Relaxed surfaces of RhOsTeS2Sb (P21)

Miller indices refer to the conventional cell with roughly a = 6.0 Å, b = 6.0 Å, c = 6.0 Å, beta = 89.2°. A slab's termination, or an adsorbate's site, needn't be the most stable one. Unless it was free, the lattice is the bulk crystal's, which may come from another functional.

A (001) slab (4 Os, 4 Rh, 8 S, 4 Sb and 4 Te atoms), relaxed in r2SCAN+rVV10:
24
Lattice="6.0436 0 0 0 6.0533 0 0 0 24.9161" pbc="T T F"
Te 2.228 3.854 7.133
S 5.275 5.325 7.337
Rh 3.16 0.086 7.945
Os 5.999 3.214 8.174
Sb 0.767 0.776 8.613
S 3.783 2.356 8.61
S 0.782 3.689 10.183
Sb 3.819 5.277 10.23
Os 2.949 2.927 10.838
Rh 0.135 5.939 11
S 2.355 0.695 11.603
Te 5.32 2.239 11.696
Te 2.298 3.693 13.22
S 5.377 5.237 13.314
Rh 3.156 6.046 13.916
Os 5.971 3.004 14.078
Sb 0.797 0.655 14.686
S 3.804 2.243 14.733
S 0.761 3.575 16.306
Sb 3.789 5.155 16.303
Os 2.977 2.717 16.742
Rh 0.138 5.846 16.971
S 2.254 0.607 17.579
Te 5.25 2.078 17.783

A (100) slab (4 Os, 4 Rh, 8 S, 4 Sb and 4 Te atoms), relaxed in r2SCAN+rVV10 with the first 12 atoms held:
24
Lattice="6.0436 0 0 0 6.0423 0 0 0 24.9385" pbc="T T F"
Te 2.295 0.858 10.207
S 0.747 3.873 10.258
Os 5.983 1.692 10.886
Os 2.961 4.533 11.017
S 3.769 2.352 11.645
Te 5.317 5.367 11.696
Sb 0.766 2.37 13.243
S 2.345 5.322 13.243
Rh 3.13 1.561 13.884
Rh 0.108 4.725 14.072
S 5.367 0.964 14.713
Sb 3.787 3.916 14.713
Sb 0.865 2.423 7.15
S 2.389 5.386 7.258
Rh 3.132 1.476 7.953
Rh 0.243 4.67 8.206
S 5.43 0.919 8.584
Sb 3.828 3.887 8.623
Te 2.245 0.877 16.311
S 0.712 3.903 16.347
Os 5.877 1.714 16.79
Os 2.942 4.531 16.978
S 3.759 2.444 17.575
Te 5.236 5.459 17.809

A (010) slab (4 Os, 4 Rh, 8 S, 4 Sb and 4 Te atoms), relaxed in r2SCAN+rVV10 with the first 12 atoms held:
24
Lattice="6.0423 0 0 0.0609 6.053 0 0 0 24.9376" pbc="T T F"
Te 5.306 3.771 10.212
S 0.842 0.735 10.262
Os 1.631 2.961 10.878
Rh 4.603 0.094 11.047
S 3.812 2.333 11.685
Sb 2.309 5.318 11.704
Te 0.797 2.282 13.234
S 5.261 5.318 13.284
Os 4.473 3.092 13.899
Rh 1.5 5.959 14.068
Sb 3.794 0.735 14.726
S 2.291 3.72 14.707
Te 0.683 2.236 7.139
S 5.188 5.299 7.251
Os 4.455 3.18 7.974
Rh 1.364 5.999 8.161
Sb 3.745 0.763 8.65
S 2.246 3.748 8.645
Te 5.36 3.747 16.309
S 0.89 0.718 16.416
Os 1.747 2.949 16.724
Rh 4.622 0.09 16.997
S 3.802 2.183 17.547
Sb 2.395 5.208 17.816

A (102) slab (8 Os, 8 Rh, 16 S, 8 Sb and 8 Te atoms), relaxed in r2SCAN+rVV10:
48
Lattice="6.0436 0 0 0 13.4761 0 0 0 25.9928" pbc="T T F"
S 5.187 7.615 7.339
S 3.186 10.979 7.386
Rh 3.15 8.724 7.61
Sb 0.637 9.711 7.76
Te 2.224 6.275 7.866
Os 2.971 12.454 9.006
Os 6.015 6.288 9.086
Te 5.495 12.507 9.668
S 3.798 5.706 9.893
Sb 3.864 9.036 10.005
S 5.329 2.424 10.101
Rh 3.22 3.414 10.295
Rh 0.187 9.999 10.332
Te 2.32 0.984 10.58
Sb 0.805 4.312 10.589
S 2.42 11.001 10.589
S 0.817 7.62 10.666
Os 2.977 7.227 11.596
Os 6.007 0.754 11.691
S 3.816 0.327 12.615
Te 5.354 7.01 12.65
S 5.404 10.434 12.683
Sb 3.849 3.66 12.756
Rh 3.192 11.426 12.877
Rh 0.171 4.603 13.116
Sb 0.827 12.369 13.237
S 2.383 5.595 13.31
Te 2.332 9.019 13.343
S 0.794 2.226 13.377
Os 2.985 1.799 14.302
Os 5.999 8.802 14.397
S 3.839 8.409 15.327
Te 5.342 1.568 15.413
S 5.441 5.028 15.404
Sb 3.827 11.717 15.404
Rh 3.209 6.03 15.661
Rh 0.198 12.615 15.697
S 2.307 0.129 15.891
Sb 0.842 6.993 15.988
S 0.776 10.323 16.099
Te 2.474 3.522 16.325
Os 2.993 9.741 16.907
Os 5.993 3.575 16.987
Te 5.246 9.754 18.127
Sb 3.659 6.318 18.233
Rh 0.129 7.305 18.383
S 0.165 5.05 18.607
S 2.166 8.414 18.653
